Relaxed surfaces of BiCaNaMoO6 (P21)

Miller indices refer to the conventional cell with roughly a = 5.5 Å, b = 5.8 Å, c = 8.1 Å, beta = 90.3°. A slab's termination, or an adsorbate's site, needn't be the most stable one. Unless it was free, the lattice is the bulk crystal's, which may come from another functional.

A (101) slab (6 Bi, 6 Ca, 6 Mo, 6 Na and 36 O atoms), relaxed in r2SCAN with the first 26 atoms held:
60
Lattice="5.9206 0 0 0 9.5858 0 0 0 29.53" pbc="T T F"
O 0.347 8.795 12.016
O 2.634 4.028 12.086
Mo 5.888 0.994 12.333
Mo 2.928 5.941 12.621
O 5.595 2.907 12.868
O 3.307 7.726 12.938
O 1.661 1.087 13.488
O 1.339 5.897 13.546
Bi 3.172 2.666 13.739
Ca 5.492 7.498 13.707
O 4.985 0.462 14.046
O 3.969 5.395 14.043
Na 5.888 4.318 14.761
Na 2.928 9.144 14.769
O 2.025 3.414 15.484
O 1.009 8.067 15.487
Bi 0.211 1.211 15.791
Ca 2.532 5.964 15.823
O 4.621 2.789 16.042
O 4.299 7.565 15.984
O 0.347 5.736 16.592
O 2.634 0.969 16.662
Mo 5.888 7.521 16.909
Mo 2.928 2.882 17.197
O 5.595 9.434 17.444
O 3.307 4.667 17.514
O 3.111 8.396 6.695
O 5.008 0.778 7.623
Mo 3.612 9.35 8.02
Ca 0.467 2.242 8.632
O 2.28 0.785 8.656
O 1.784 4.012 9.255
Bi 3.339 5.377 9.343
O 3.981 8.267 9.418
O 4.789 3.694 9.589
Na 3.074 2.428 10.322
Na 5.855 7.434 10.286
O 0.901 1.635 10.872
O 2.018 6.431 10.885
Bi 0.268 4.246 11.201
Ca 2.594 8.992 11.236
O 4.531 5.868 11.339
O 4.223 0.974 11.585
O 1.263 2.902 17.945
O 1.57 7.594 18.191
Ca 5.554 4.47 18.294
Bi 3.229 9.216 18.329
O 4.978 7.031 18.645
O 3.862 2.241 18.658
Na 0.114 1.448 19.208
Na 2.894 6.028 19.244
O 1.828 0.182 19.941
O 1.021 5.195 20.112
Bi 0.379 8.085 20.187
O 4.744 9.45 20.275
Ca 3.428 1.635 20.898
O 5.24 3.091 20.874
Mo 0.651 4.113 21.51
O 2.048 3.098 21.907
O 0.151 5.066 22.835

A (011) slab (6 Bi, 6 Ca, 6 Mo, 6 Na and 36 O atoms), relaxed in r2SCAN with the first 22 atoms held:
60
Lattice="5.5043 0 0 -0.1769 9.9278 0 0 0 29.2583" pbc="T T F"
Na 1.426 5.456 12.243
Na 4.255 0.466 12.263
O 0.638 1.796 12.984
Ca 4.287 3.567 13.153
O 4.868 8.433 13.354
O 5.043 5.762 13.725
O 2.53 6.963 13.687
Bi 1.495 8.926 13.658
O 2.16 3.919 13.858
O 3.151 1.413 14.122
Mo 1.432 2.361 14.543
Mo 4.249 7.093 14.716
O -0.054 3.251 15.179
O 0.813 0.67 15.434
Ca 1.394 5.413 15.47
O 3.34 8.681 15.646
O 0.231 7.444 15.752
Bi 4.187 0.819 15.993
O 3.521 5.987 16.01
O 2.341 2.793 16.332
Na 4.255 3.997 17.015
Na 1.426 8.987 16.996
Na 4.373 6.836 7.784
O 0.405 8.45 8.185
O 4.684 4.837 8.482
Ca 4.359 0.011 8.693
O 5.123 2.106 8.836
O 2.521 3.242 8.933
O 2.256 0.439 9.196
O 3.037 7.887 9.228
Bi 1.451 5.309 9.271
Mo 4.197 3.434 9.573
Mo 1.343 8.796 9.718
O 0.676 6.985 10.471
O -0.097 9.62 10.553
Ca 1.438 2.007 10.747
O 0.372 4.086 10.67
O 3.094 5.251 10.732
O 3.737 2.549 11.169
Bi 3.961 7.242 11.312
O 2.324 8.94 11.52
O 0.799 5.12 17.745
O 5.011 1.986 17.976
Ca 4.26 7.074 17.977
O 2.66 0.573 18.402
Bi 1.521 2.6 18.365
O 2.094 7.43 18.517
O 4.918 9.26 18.548
O 3.319 4.943 18.844
Mo 1.472 5.911 19.393
Mo 4.278 0.695 19.572
O -0.066 6.732 19.921
Ca 1.281 8.984 19.995
O 0.764 4.096 20.201
O 3.527 2.411 20.295
O 0.379 0.997 20.44
Bi 4.203 4.438 20.661
O 3.276 9.674 20.817
O 2.343 6.11 20.94
Na 1.633 2.406 21.532

A (102) slab (8 Bi, 8 Ca, 8 Mo, 8 Na and 48 O atoms), relaxed in r2SCAN with the first 34 atoms held:
80
Lattice="5.9206 0 0 0 13.4474 0 0 0 28.9721" pbc="T T F"
Na 2.928 0.124 12.049
Ca 2.532 10.222 11.958
Bi 3.172 3.396 12.138
Mo 2.928 6.857 12.201
O 1.009 12.314 12.358
O 0.347 9.747 12.603
O 4.299 11.673 12.654
O 1.339 6.5 13.056
O 3.307 8.427 13.107
O 3.969 5.859 13.353
Mo 5.888 11.317 13.509
Bi 0.211 1.33 13.573
Na 5.888 4.602 13.661
Ca 5.492 7.951 13.753
O 2.025 3.506 14.034
O 2.634 0.806 14.309
O 4.621 2.729 14.345
O 1.661 11.011 14.627
O 5.595 12.934 14.663
O 4.985 10.234 14.938
Ca 2.532 5.789 15.22
Na 2.928 9.138 15.311
Bi 3.172 12.41 15.4
Mo 2.928 2.424 15.463
O 1.009 7.881 15.62
O 0.347 5.313 15.865
O 4.299 7.24 15.916
O 1.339 2.067 16.318
O 3.307 3.993 16.369
O 3.969 1.426 16.615
Mo 5.888 6.883 16.771
Bi 0.211 10.344 16.835
Na 5.888 0.169 16.923
Ca 5.492 3.518 17.015
O 2.284 12.421 7.673
O 2.246 9.63 7.843
O 1.861 6.285 8.364
Na 3.026 4.355 8.551
Bi 3.161 7.949 8.926
Mo 2.381 11.155 8.882
Ca 2.562 0.947 9.076
O 0.913 3.545 9.08
O 0.354 0.831 9.389
O 4.188 2.64 9.439
O 0.887 10.976 9.828
O 3.65 10.008 9.925
Bi 0.675 5.728 10.009
O 3.217 12.498 10.03
Mo 5.841 2.449 10.184
Na 5.7 9.099 10.492
Ca 5.389 12.584 10.618
O 1.792 7.817 10.653
O 2.485 5.186 10.996
O 4.328 7.198 10.982
O 1.826 1.972 11.228
O 5.721 3.758 11.492
O 4.971 1.209 11.695
O 2.011 12.531 17.277
O 2.76 9.982 17.48
O 4.786 11.768 17.744
O 1.368 6.542 17.99
O 5.446 8.554 17.976
O 4.752 5.923 18.319
Ca 2.429 1.156 18.354
Na 2.74 4.641 18.48
Mo 2.881 11.291 18.788
O 0.256 1.242 18.942
O 0.689 3.732 19.047
Bi 3.635 8.012 18.963
O 3.848 2.764 19.144
O 1.228 11.1 19.533
O 3.315 12.909 19.583
O 3.873 10.195 19.892
Ca 5.522 12.794 19.896
Bi 0.201 5.792 20.046
Mo 5.342 2.585 20.09
Na 0.065 9.385 20.421
O 4.822 7.455 20.608
O 5.207 4.11 21.13
O 5.244 1.319 21.299
